Relaxed surfaces of CsTa2Se4 (Pmmn)

Miller indices refer to the conventional cell with roughly a = 7.0 Å, b = 18.2 Å, c = 6.1 Å. A slab's termination, or an adsorbate's site, needn't be the most stable one. Unless it was free, the lattice is the bulk crystal's, which may come from another functional.

A (010) slab with Se8Ta4 beyond the crystal's formula (10 Cs, 48 Se and 24 Ta atoms), relaxed in r2SCAN:
82
Lattice="7.021 0 0 0 12.1686 0 0 0 43.7006" pbc="T T F"
Cs 5.266 7.093 8.398
Se 5.266 3.053 11.008
Se 1.755 9.137 11.006
Se 0.021 0.029 11.108
Se 3.489 0.029 11.108
Se 1.755 3.028 11.108
Se 0.013 6.087 11.124
Se 3.498 6.087 11.124
Se 5.266 9.15 11.113
Ta 3.59 2.094 12.718
Ta 6.941 2.094 12.718
Ta 1.755 5.044 12.74
Ta 5.266 4.985 12.717
Ta 0.077 8.173 12.718
Ta 3.434 8.173 12.718
Ta 1.755 11.068 12.715
Ta 5.266 11.193 12.71
Se 0.017 0.021 14.34
Se 3.494 0.021 14.34
Se 3.523 6.103 14.339
Se 7.008 6.103 14.339
Se 5.266 9.155 14.327
Se 1.755 3.002 14.357
Se 5.266 3.08 14.437
Se 1.755 9.116 14.431
Cs 5.266 1.118 17.276
Cs 1.755 4.911 17.289
Cs 5.266 7.293 17.28
Cs 1.755 11.072 17.31
Se 1.755 3.019 20.222
Se 5.266 3.076 20.16
Se 0.003 6.076 20.232
Se 3.508 6.076 20.232
Se 1.755 9.087 20.153
Se 5.266 9.169 20.23
Se 3.527 12.16 20.237
Se 7.004 12.16 20.237
Ta 1.755 1.008 21.85
Ta 5.266 1.116 21.85
Ta 3.547 4.011 21.85
Ta 6.984 4.011 21.85
Ta 1.755 7.147 21.85
Ta 5.266 7.123 21.85
Ta 0.077 10.093 21.85
Ta 3.434 10.093 21.85
Se 1.755 3.019 23.479
Se 5.266 3.076 23.541
Se 0.003 6.076 23.468
Se 3.508 6.076 23.468
Se 1.755 9.087 23.548
Se 5.266 9.169 23.47
Se 3.527 12.16 23.464
Se 7.004 12.16 23.464
Cs 5.266 1.118 26.425
Cs 1.755 4.911 26.412
Cs 5.266 7.293 26.42
Cs 1.755 11.072 26.39
Se 1.755 3.002 29.343
Se 5.266 3.08 29.264
Se 1.755 9.116 29.269
Se 0.017 0.021 29.361
Se 3.494 0.021 29.361
Se 3.523 6.103 29.362
Se 7.008 6.103 29.362
Se 5.266 9.155 29.373
Ta 3.59 2.094 30.983
Ta 6.941 2.094 30.983
Ta 1.755 5.044 30.96
Ta 5.266 4.985 30.984
Ta 0.077 8.173 30.983
Ta 3.434 8.173 30.983
Ta 1.755 11.068 30.986
Ta 5.266 11.193 30.99
Se 0.021 0.029 32.593
Se 3.489 0.029 32.593
Se 1.755 3.028 32.593
Se 0.013 6.087 32.576
Se 3.498 6.087 32.576
Se 5.266 9.15 32.588
Se 5.266 3.053 32.693
Se 1.755 9.137 32.695
Cs 5.266 7.093 35.303

A (010) slab with Se8Ta4 beyond the crystal's formula (4 Cs, 24 Se and 12 Ta atoms), relaxed in r2SCAN:
40
Lattice="6.0843 0 0 0 7.021 0 0 0 37.9272" pbc="T T F"
Se 3.057 1.755 8.158
Se 0.032 3.517 8.226
Se 3.037 5.266 8.172
Se 0.032 7.014 8.226
Ta 2.106 0.017 9.82
Ta 5.033 1.755 9.811
Ta 2.106 3.494 9.82
Ta 5.013 5.266 9.822
Se 0.025 3.513 11.443
Se 0.025 7.019 11.443
Se 3.085 1.755 11.505
Se 3.018 5.266 11.499
Cs 1.154 1.755 14.389
Cs 4.942 5.266 14.406
Se 6.063 0.008 17.347
Se 3.07 1.755 17.317
Se 6.063 3.503 17.347
Se 2.993 5.266 17.301
Ta 1.061 1.755 18.964
Ta 4.001 3.54 18.964
Ta 1.017 5.266 18.964
Ta 4.001 6.992 18.964
Se 6.063 0.008 20.58
Se 3.07 1.755 20.61
Se 6.063 3.503 20.58
Se 2.993 5.266 20.626
Cs 1.154 1.755 23.538
Cs 4.942 5.266 23.521
Se 3.085 1.755 26.422
Se 3.018 5.266 26.429
Se 0.025 3.513 26.484
Se 0.025 7.019 26.484
Ta 2.106 0.017 28.107
Ta 5.033 1.755 28.116
Ta 2.106 3.494 28.107
Ta 5.013 5.266 28.106
Se 0.032 3.517 29.701
Se 0.032 7.014 29.701
Se 3.057 1.755 29.769
Se 3.037 5.266 29.755

A (010) slab (4 Cs, 16 Se and 8 Ta atoms), relaxed in r2SCAN:
28
Lattice="6.0843 0 0 0 7.021 0 0 0 34.5866" pbc="T T F"
Cs 0.921 1.755 8.521
Se 3.081 1.755 11.061
Se 6.075 3.547 11.129
Se 3.023 5.266 11.062
Se 6.075 6.984 11.129
Ta 2.074 0.014 12.723
Ta 5.051 1.755 12.731
Ta 2.074 3.496 12.723
Ta 4.988 5.266 12.751
Se 3.071 1.755 14.381
Se 0.01 3.514 14.352
Se 2.988 5.266 14.391
Se 0.01 7.017 14.352
Cs 1.163 1.755 17.285
Cs 4.921 5.266 17.301
Se 6.074 0.004 20.235
Se 3.096 1.755 20.196
Se 6.074 3.507 20.235
Se 3.014 5.266 20.206
Ta 1.096 1.755 21.836
Ta 4.011 3.525 21.864
Ta 1.033 5.266 21.855
Ta 4.011 7.007 21.864
Se 0.009 0.037 23.457
Se 3.062 1.755 23.525
Se 0.009 3.474 23.457
Se 3.003 5.266 23.525
Cs 5.163 5.266 26.066
